Relaxed structures: P-1 Ca2V2O7(001) on Cmce BaB2Se6(001)

2 cells of Ca2V2O7(001) on 2 of BaB2Se6(001), with [010] along [1-10]; the film is strained by −0.9% and −4.0% in the plane and +2.7% along its normal. The learned potential PET-MAD placed the film on the substrate, for up to three pairs of terminations. DFT then relaxed up to 6 Å on each side of the interface, with the rest of the substrate held and the rest of the film rigid, and the same atoms of each slab alone.

The interface (16 B, 8 Ba, 24 Ca, 84 O, 48 Se and 24 V atoms), relaxed in r2SCAN+rVV10:
204
Lattice="6.8294 0 0 -1.8457 12.7171 0 0 0 51.84" pbc="T T F"
Se 4.135 3.942 6.717
Se -0.202 10.3 6.717
Se 3.715 0.757 7.082
Se 0.425 3.172 7.077
Se -0.623 7.116 7.082
Se 2.917 9.531 7.077
B 3.567 2.515 8.085
B 5.671 3.95 8.084
B -0.77 8.874 8.085
B 1.333 10.308 8.084
Ba 6.807 0.021 8.451
Ba 2.469 6.38 8.451
Se 1.799 2.913 9.005
Se 5.94 5.74 9.009
Se 4.29 9.272 9.005
Se 1.602 12.098 9.009
Se 4.979 2.708 9.612
Se 0.642 9.066 9.612
Se 2.931 5.715 11.843
Se -1.407 12.073 11.843
Se 1.148 2.506 12.307
Se -0.26 6.204 12.307
Se 3.64 8.864 12.307
Se 2.232 12.562 12.307
B 1.059 0.723 13.282
Ba 4.661 3.179 13.282
B 1.433 5.636 13.282
B 3.551 7.081 13.282
Ba 0.323 9.538 13.282
B 3.925 11.995 13.282
Se 2.752 0.155 14.256
Se 1.344 3.853 14.256
Se 5.244 6.513 14.256
Se 3.836 10.211 14.256
Se 6.39 0.644 14.72
Se 2.053 7.002 14.72
Se 4.221 3.823 16.992
Se -0.116 10.182 16.992
Se 3.512 0.673 17.457
Se 0.583 3.334 17.457
Se -0.825 7.032 17.457
Se 3.075 9.693 17.457
Ba 0 0 18.431
B 3.602 2.457 18.431
B 5.72 3.902 18.431
Ba 2.492 6.359 18.431
B -0.736 8.815 18.431
B 1.382 10.26 18.431
Se 1.909 3.025 19.405
Se 5.809 5.685 19.405
Se 4.4 9.383 19.405
Se 1.471 12.044 19.405
Se 5.1 2.535 19.869
Se 0.762 8.894 19.869
Se 2.786 5.835 22.16
Se -1.499 12.088 22.295
Se 3.848 0.047 22.591
Se 3.681 8.96 22.632
Se 1.08 2.577 22.653
Se -0.341 6.226 22.755
Ba 4.587 3.264 23.233
B 3.693 12.152 23.536
B 3.448 7.201 23.581
B 0.911 0.807 23.664
B 1.358 5.657 23.682
Se 3.404 10.363 24.518
Se 2.662 0.349 24.634
Se 1.356 3.864 24.624
Se 5.059 6.523 24.64
Ba -0.079 9.783 24.812
Se 6.128 0.794 24.969
Se 2.007 7.113 25.033
O -0.7 11.467 26.837
O 0.257 5.388 26.953
O 0.015 8.303 27.325
O 0.984 1.81 27.442
O 1.783 10.479 27.377
O 5.311 2.863 27.543
O 2.728 4.184 27.484
Ca 4.857 5.042 27.471
Ca 3.893 11.451 27.475
O 4.353 9.261 27.695
Ca 3.241 1.952 27.971
Ca 2.311 8.234 27.993
V 1.324 4.929 28.132
V 0.405 11.219 28.083
V -0.233 2.193 28.448
V -1.16 8.532 28.46
O 5.63 0.617 28.698
O 4.766 6.942 28.662
O 0.835 12.636 28.898
O 1.771 6.293 29.045
O 0.392 3.849 29.176
O -0.452 10.191 29.205
O 4.45 4.79 29.892
O 3.503 11.16 29.883
O 3.064 2.433 30.224
O 2.132 8.803 30.231
O 0.156 1.725 30.29
O -0.771 8.077 30.279
V 6.076 0.188 30.509
V 5.155 6.521 30.511
V 3.644 3.781 31.053
V 2.72 10.147 31.053
Ca 2.533 0.441 31.25
O -1.32 12.106 31.246
O -0.407 5.76 31.291
Ca 1.601 6.822 31.291
O 4.894 0.529 31.611
Ca 0.179 3.605 31.627
O 3.972 6.889 31.598
Ca -0.745 9.964 31.635
O 2.317 4.545 31.844
O 1.391 10.912 31.844
O 4.728 3.286 32.248
O 3.805 9.644 32.248
O 0.556 1.862 33.196
O -0.366 8.22 33.196
O 2.988 0.713 33.625
O 2.065 7.071 33.625
Ca 5.132 1.534 33.796
O 0.361 4.763 33.78
Ca 4.209 7.892 33.796
O -0.562 11.121 33.78
Ca 2.63 4.779 34.225
O 4.679 5.717 34.231
Ca 1.708 11.137 34.225
O 3.756 12.076 34.231
V 1.643 1.444 34.426
V 0.72 7.802 34.426
V 6.022 5.023 34.931
V 5.099 11.382 34.931
O 5.293 3.372 35.117
O 4.37 9.73 35.117
O 2.131 2.803 35.3
O 1.209 9.161 35.3
O 0.884 0.379 35.561
O -0.038 6.737 35.561
O 4.787 1.338 36.335
O 3.865 7.696 36.335
O 2.611 5.274 36.599
O 1.688 11.633 36.599
O -0.558 4.709 36.78
O -1.48 11.067 36.78
V 5.556 3.055 36.962
V 4.633 9.414 36.962
V 4.029 0.274 37.47
V 3.106 6.632 37.47
O 0.07 2.366 37.666
Ca 2.121 3.296 37.675
O -0.853 8.725 37.666
Ca 1.198 9.655 37.675
Ca 0.54 0.189 38.099
O 4.389 3.31 38.115
Ca -0.383 6.547 38.099
O 3.466 9.669 38.115
O 2.684 1.005 38.272
O 1.761 7.363 38.272
O 4.194 6.217 38.7
O 3.271 12.576 38.7
O 0.023 4.793 39.648
O -0.9 11.152 39.648
O 2.438 3.53 40.052
O 1.515 9.888 40.052
O 0.755 1.175 40.294
Ca 4.581 4.467 40.302
O -0.168 7.534 40.294
Ca 3.658 10.825 40.302
Ca 3.098 1.289 40.649
Ca 2.175 7.648 40.649
O 5.123 2.307 40.651
O 4.2 8.666 40.651
V 1.11 4.299 40.836
V 0.187 10.657 40.836
V 6.398 1.514 41.392
V 5.476 7.872 41.392
O 1.709 5.637 41.667
O 4.605 6.325 41.651
O 0.786 11.995 41.667
O 3.682 12.684 41.651
O 0.284 3.301 41.971
O -0.639 9.659 41.971
O 2.977 1.821 42.941
O 4.455 4.213 42.883
O 2.054 8.179 42.941
O 3.533 10.571 42.883
O -0.015 1.176 43.226
O -0.938 7.534 43.226
V 4.988 5.936 43.529
V 4.065 12.294 43.529
V 3.393 3.176 43.882
Ca 1.546 6.156 43.889
V 2.47 9.534 43.882
Ca 0.623 12.515 43.889
Ca -0.251 3.155 44.276
Ca -1.174 9.513 44.276
O 1.946 3.905 44.456
O -0.531 5.362 44.459
O 3.758 6.274 44.527
O 1.023 10.264 44.456
O -1.454 11.72 44.459
O 2.835 12.633 44.527
O 4.411 2.719 45.102
O 3.488 9.078 45.102

The strained slab of P-1 Ca2V2O7(001) alone (24 Ca, 84 O and 24 V atoms), relaxed in r2SCAN+rVV10:
132
Lattice="6.8294 0 0 -1.8457 12.7171 0 0 0 32" pbc="T T F"
O 0.341 5.373 6.843
O -0.582 11.732 6.843
O 0.989 1.819 7.418
O 0.066 8.178 7.418
O 5.272 2.726 7.528
O 2.802 4.187 7.495
O 4.349 9.085 7.528
O 1.879 10.546 7.495
Ca 5.005 4.927 7.653
Ca 4.082 11.285 7.653
Ca 3.193 1.934 8.059
V 1.356 4.92 8.067
Ca 2.27 8.293 8.059
V 0.433 11.278 8.067
V -0.231 2.151 8.433
V -1.154 8.51 8.433
O 5.718 0.532 8.723
O 4.795 6.891 8.723
O 1.768 6.275 9.014
O 0.846 12.633 9.014
O 0.307 3.879 9.074
O -0.616 10.237 9.074
O 4.464 4.781 9.971
O 3.541 11.14 9.971
O 0.139 1.772 10.3
O 3.037 2.449 10.283
O -0.784 8.13 10.3
O 2.114 8.807 10.283
V 6.108 0.21 10.55
V 5.185 6.568 10.55
V 3.638 3.789 11.113
V 2.715 10.147 11.113
Ca 2.569 0.445 11.31
O -0.367 5.781 11.294
Ca 1.646 6.804 11.31
O -1.29 12.139 11.294
O 4.916 0.547 11.644
O 3.993 6.906 11.644
Ca 0.167 3.624 11.659
Ca -0.755 9.983 11.659
O 2.31 4.561 11.898
O 1.387 10.919 11.898
O 4.727 3.292 12.3
O 3.804 9.65 12.3
O 0.555 1.868 13.248
O -0.367 8.226 13.248
O 2.987 0.719 13.677
O 2.064 7.077 13.677
Ca 5.131 1.54 13.848
O 0.36 4.769 13.832
Ca 4.208 7.898 13.848
O -0.563 11.127 13.832
Ca 2.629 4.785 14.276
O 4.678 5.723 14.283
Ca 1.707 11.143 14.276
O 3.755 12.082 14.283
V 1.642 1.45 14.478
V 0.719 7.808 14.478
V 6.021 5.029 14.983
V 5.098 11.388 14.983
O 5.292 3.378 15.168
O 4.369 9.736 15.168
O 2.13 2.809 15.351
O 1.208 9.167 15.351
O 0.883 0.385 15.612
O -0.04 6.744 15.612
O 4.786 1.344 16.387
O 3.864 7.702 16.387
O 2.609 5.28 16.651
O 1.687 11.639 16.651
O -0.559 4.715 16.832
O -1.481 11.073 16.832
V 5.555 3.061 17.013
V 4.632 9.42 17.013
V 4.028 0.28 17.521
V 3.105 6.638 17.521
O 0.069 2.372 17.718
Ca 2.12 3.302 17.727
O -0.854 8.731 17.718
Ca 1.197 9.661 17.727
Ca 0.539 0.195 18.151
O 4.387 3.316 18.167
Ca -0.384 6.553 18.151
O 3.465 9.675 18.167
O 2.683 1.011 18.323
O 1.76 7.369 18.323
O 4.193 6.223 18.751
O 3.27 12.582 18.751
O 0.022 4.799 19.7
O -0.901 11.158 19.7
O 2.437 3.535 20.104
O 1.514 9.894 20.104
O 0.754 1.181 20.346
O -0.169 7.54 20.346
Ca 4.58 4.473 20.354
Ca 3.657 10.831 20.354
Ca 3.097 1.295 20.701
O 5.122 2.313 20.703
Ca 2.174 7.654 20.701
O 4.199 8.672 20.703
V 1.109 4.305 20.888
V 0.186 10.663 20.888
V 6.397 1.52 21.444
V 5.474 7.878 21.444
O 1.708 5.643 21.719
O 4.604 6.331 21.702
O 0.785 12.001 21.719
O 3.681 12.69 21.702
O 0.283 3.307 22.023
O -0.64 9.665 22.023
O 4.454 4.219 22.935
O 3.532 10.577 22.935
O 2.976 1.827 22.992
O 2.053 8.185 22.992
O -0.016 1.182 23.278
O -0.939 7.54 23.278
V 4.987 5.942 23.581
V 4.064 12.3 23.581
V 3.392 3.182 23.934
Ca 1.545 6.162 23.94
V 2.469 9.54 23.934
Ca 0.622 12.521 23.94
Ca -0.252 3.161 24.328
Ca -1.175 9.519 24.328
O 1.945 3.911 24.508
O -0.532 5.368 24.511
O 1.022 10.27 24.508
O -1.455 11.726 24.511
O 3.756 6.28 24.579
O 2.834 12.639 24.579
O 4.41 2.725 25.154
O 3.487 9.084 25.154

The interface (16 B, 8 Ba, 24 Ca, 84 O, 48 Se and 24 V atoms), relaxed in r2SCAN+rVV10:
204
Lattice="6.8294 0 0 -1.8457 12.7171 0 0 0 53.76" pbc="T T F"
Se 4.135 3.942 7.316
Se -0.202 10.3 7.316
Se 3.715 0.757 7.681
Se 0.425 3.172 7.675
Se -0.623 7.116 7.681
Se 2.917 9.531 7.675
B 3.567 2.515 8.684
B 5.671 3.95 8.683
B -0.77 8.874 8.684
B 1.333 10.308 8.683
Ba 6.807 0.021 9.05
Ba 2.469 6.38 9.05
Se 1.799 2.913 9.604
Se 5.94 5.74 9.608
Se 4.29 9.272 9.604
Se 1.602 12.098 9.608
Se 4.979 2.708 10.211
Se 0.642 9.066 10.211
Se 2.931 5.715 12.442
Se -1.407 12.073 12.442
Se 1.148 2.506 12.906
Se -0.26 6.204 12.906
Se 3.64 8.864 12.906
Se 2.232 12.562 12.906
B 1.059 0.723 13.88
Ba 4.661 3.179 13.88
B 1.433 5.636 13.88
B 3.551 7.081 13.88
Ba 0.323 9.538 13.88
B 3.925 11.995 13.88
Se 2.752 0.155 14.855
Se 1.344 3.853 14.855
Se 5.244 6.513 14.855
Se 3.836 10.211 14.855
Se 6.39 0.644 15.319
Se 2.053 7.002 15.319
Se 4.221 3.823 17.591
Se -0.116 10.182 17.591
Se 3.512 0.673 18.056
Se 0.583 3.334 18.056
Se -0.825 7.032 18.056
Se 3.075 9.693 18.056
Ba 0 0 19.03
B 3.602 2.457 19.03
B 5.72 3.902 19.03
Ba 2.492 6.359 19.03
B -0.736 8.815 19.03
B 1.382 10.26 19.03
Se 1.909 3.025 20.004
Se 5.809 5.685 20.004
Se 4.4 9.383 20.004
Se 1.471 12.044 20.004
Se 5.1 2.535 20.468
Se 0.762 8.894 20.468
Se 2.914 5.775 22.727
Se -1.394 12.202 22.678
Se 3.702 8.921 23.207
Se 1.355 2.532 23.345
Se -0.276 6.126 23.253
Se 2.204 12.469 23.254
Ba 0.307 9.514 23.852
Ba 4.726 3.216 24.149
B 1.12 0.721 24.235
B 1.46 5.687 24.219
B 3.557 7.135 24.164
B 3.973 12.039 24.151
Se 4.049 10.27 25.136
Se 5.212 6.551 25.17
Se 0.887 12.671 25.222
Se 1.512 3.933 25.272
Se 6.382 0.708 25.553
Se 2.053 7.108 25.582
O 4.831 3.077 26.785
O -0.682 5.366 27.798
O -1.269 11.223 27.778
O 4.074 8.402 27.886
V 5.13 3.902 28.159
O 1.952 1.109 28.347
O 0.934 7.65 28.547
V 4.373 9.921 28.468
O 3.626 4.391 28.829
O 2.868 10.684 28.836
V -0.835 12.535 28.902
Ca 1.64 3.275 29.106
V -0.018 6.372 29.08
O 6.101 2.994 29.234
Ca 3.24 6.631 29.336
Ca 0.902 9.674 29.448
Ca 4.217 0.102 29.494
O 5.315 9.639 29.813
O 6.545 0.343 29.859
O 1.137 5.424 29.916
O 0.312 11.825 29.964
O 5.578 6.835 30.127
O 3.893 1.761 31.099
O 2.858 8.21 31.057
Ca 6.159 2.114 31.505
O 1.484 2.978 31.5
O 3.242 5.398 31.717
O 0.489 9.364 31.713
O 2.313 11.673 31.661
Ca 5.159 8.483 31.767
O 5.7 4.251 32.051
Ca 0.924 5.24 32.227
O 4.805 10.669 32.216
Ca 0.006 11.633 32.244
V 2.832 2.263 32.326
V 1.874 8.609 32.389
V 4.415 5.018 32.809
V 3.466 11.414 32.831
O 6.055 0.344 32.997
O 5.266 6.613 33.047
O 2.309 0.938 33.221
O 1.42 7.245 33.255
O 3.615 3.327 33.457
O 2.692 9.686 33.457
O -0.288 2.369 34.231
O -1.211 8.727 34.231
O 0.966 4.791 34.495
O 0.043 11.149 34.495
O 4.134 5.356 34.676
O 3.211 11.715 34.676
V 5.773 0.651 34.858
V 4.85 7.01 34.858
V 0.47 3.433 35.366
V -0.453 9.791 35.366
Ca 2.378 0.41 35.571
O 4.43 1.34 35.562
Ca 1.456 6.769 35.571
O 3.507 7.699 35.562
O 0.111 0.396 36.012
Ca 3.959 3.518 35.995
O -0.812 6.755 36.012
Ca 3.037 9.876 35.995
O 1.815 2.702 36.168
O 0.892 9.06 36.168
O 6.211 3.848 36.596
O 5.289 10.206 36.596
O 3.554 5.272 37.544
O 2.631 11.63 37.544
O 2.045 0.063 37.973
O 1.122 6.421 37.973
O 3.75 2.371 38.128
Ca 5.808 5.6 38.144
O 2.827 8.729 38.128
Ca 4.885 11.958 38.144
O 6.26 1.417 38.579
Ca 1.48 2.355 38.572
O 5.338 7.775 38.579
Ca 0.557 8.713 38.572
V 2.468 5.69 38.774
V 1.545 12.048 38.774
V 4.918 2.111 39.279
V 3.995 8.469 39.279
O 5.647 3.762 39.464
O 4.724 10.121 39.464
O 1.979 4.331 39.647
O 1.056 10.69 39.647
O 4.149 0.396 39.908
O 3.226 6.755 39.908
O -0.677 5.796 40.683
O -1.6 12.155 40.683
O 1.5 1.859 40.947
O 0.577 8.218 40.947
O 4.569 2.464 41.114
O 3.646 8.823 41.114
V 5.36 4.085 41.322
V 4.437 10.443 41.322
V 1.018 0.502 41.802
V 0.095 6.86 41.802
Ca 1.977 3.872 41.951
O 4.035 4.849 41.966
Ca 1.054 10.23 41.951
O 3.112 11.207 41.966
Ca 4.54 0.653 42.477
O -0.326 3.771 42.472
O 1.47 6.122 42.526
Ca 3.617 7.012 42.477
O -1.249 10.13 42.472
O 0.547 12.48 42.526
O 0.007 0.92 43.107
O -0.916 7.279 43.107
O 4.166 2.329 44.224
O 3.243 8.688 44.224
O 1.712 3.62 44.288
O 0.789 9.979 44.288
O 3.512 5.83 44.448
O 2.589 12.188 44.448
Ca -0.355 2.472 44.845
Ca 1.142 5.829 44.814
Ca -1.278 8.831 44.845
Ca 0.219 12.187 44.814
V 2.92 2.851 45.24
V 1.997 9.21 45.24
O 6.028 4.709 45.269
O 5.105 11.067 45.269
V 4.538 5.439 45.719
V 3.615 11.798 45.719
O 2.045 1.538 45.821
O 1.122 7.896 45.821
O 5.821 0.537 46.408
O 3.52 4.045 46.431
O 4.898 6.896 46.408
O 2.597 10.404 46.431

The strained slab of P-1 Ca2V2O7(001) alone (24 Ca, 84 O and 24 V atoms), relaxed in r2SCAN+rVV10:
132
Lattice="6.8294 0 0 -1.8457 12.7171 0 0 0 32" pbc="T T F"
O -0.582 5.056 6.646
O -1.509 11.417 6.646
O 4.859 2.208 6.663
O 3.936 8.569 6.658
O 1.81 1.202 7.254
O 0.891 7.558 7.253
V 5.223 3.657 7.361
V 4.298 10.017 7.36
O 3.737 4.39 7.827
V 0.015 6.247 7.839
O 2.812 10.746 7.829
V -0.91 12.607 7.841
Ca 4.214 0.268 8.249
Ca 3.291 6.629 8.246
Ca 1.799 3.269 8.267
Ca 0.872 9.627 8.265
O 6.259 3.261 8.62
O 5.335 9.618 8.618
O 1.223 5.479 8.792
O 0.299 11.837 8.791
O 6.527 0.419 8.868
O 5.606 6.778 8.864
O 3.834 1.825 9.973
O 2.913 8.183 9.974
Ca 6.134 2.111 10.599
O 1.458 2.998 10.562
O 3.247 5.356 10.617
Ca 5.212 8.469 10.598
O 0.535 9.356 10.56
O 2.324 11.716 10.617
O 5.727 4.276 11.087
Ca 0.936 5.265 11.126
O 4.804 10.634 11.085
Ca 0.012 11.623 11.125
V 2.831 2.254 11.286
V 1.908 8.612 11.285
V 4.407 5.036 11.75
V 3.484 11.394 11.75
O 6.137 0.296 11.953
O 5.213 6.655 11.953
O 2.347 0.903 12.158
O 1.424 7.262 12.158
O 3.624 3.323 12.383
O 2.701 9.682 12.383
O -0.279 2.364 13.158
O -1.202 8.723 13.158
O 0.976 4.786 13.422
O 0.053 11.145 13.422
O 4.144 5.352 13.602
O 3.221 11.71 13.602
V 5.782 0.647 13.784
V 4.86 7.005 13.784
V 0.479 3.428 14.292
V -0.443 9.787 14.292
Ca 2.388 0.406 14.498
O 4.439 1.336 14.489
Ca 1.465 6.765 14.498
O 3.516 7.694 14.489
O 0.12 0.392 14.938
Ca 3.969 3.513 14.921
O -0.803 6.751 14.938
Ca 3.046 9.872 14.921
O 1.824 2.697 15.094
O 0.902 9.056 15.094
O 6.221 3.844 15.522
O 5.298 10.202 15.522
O 3.563 5.267 16.47
O 2.64 11.626 16.47
O 2.055 0.058 16.899
O 1.132 6.417 16.899
O 3.759 2.366 17.054
Ca 5.817 5.595 17.07
O 2.836 8.725 17.054
Ca 4.895 11.954 17.07
O 6.27 1.412 17.506
Ca 1.489 2.35 17.499
O 5.347 7.771 17.506
Ca 0.566 8.709 17.499
V 2.477 5.685 17.701
V 1.554 12.044 17.701
V 4.927 2.106 18.206
V 4.005 8.465 18.206
O 5.656 3.758 18.391
O 4.734 10.116 18.391
O 1.988 4.327 18.574
O 1.065 10.685 18.574
O 4.158 0.392 18.835
O 3.235 6.75 18.835
O -0.668 5.792 19.61
O -1.591 12.15 19.61
O 1.509 1.855 19.873
O 0.586 8.213 19.873
O 4.579 2.46 20.041
O 3.656 8.818 20.041
V 5.369 4.08 20.248
V 4.446 10.439 20.248
V 1.028 0.497 20.728
V 0.105 6.856 20.728
Ca 1.986 3.867 20.878
O 4.045 4.844 20.892
Ca 1.063 10.226 20.878
O 3.122 11.203 20.892
Ca 4.549 0.649 21.404
O -0.317 3.767 21.398
Ca 3.626 7.008 21.404
O -1.24 10.125 21.398
O 1.479 6.118 21.452
O 0.556 12.476 21.452
O 0.017 0.916 22.034
O -0.906 7.274 22.034
O 4.175 2.325 23.151
O 1.722 3.616 23.214
O 3.253 8.684 23.151
O 0.799 9.974 23.214
O 3.521 5.825 23.375
O 2.599 12.184 23.375
Ca 1.151 5.824 23.741
Ca 0.229 12.183 23.741
Ca -0.346 2.468 23.772
Ca -1.268 8.826 23.772
V 2.93 2.846 24.166
O 6.038 4.704 24.195
V 2.007 9.205 24.166
O 5.115 11.063 24.195
V 4.547 5.435 24.645
V 3.625 11.793 24.645
O 2.055 1.533 24.747
O 1.132 7.892 24.747
O 5.831 0.533 25.335
O 4.908 6.891 25.335
O 3.529 4.041 25.358
O 2.606 10.399 25.358
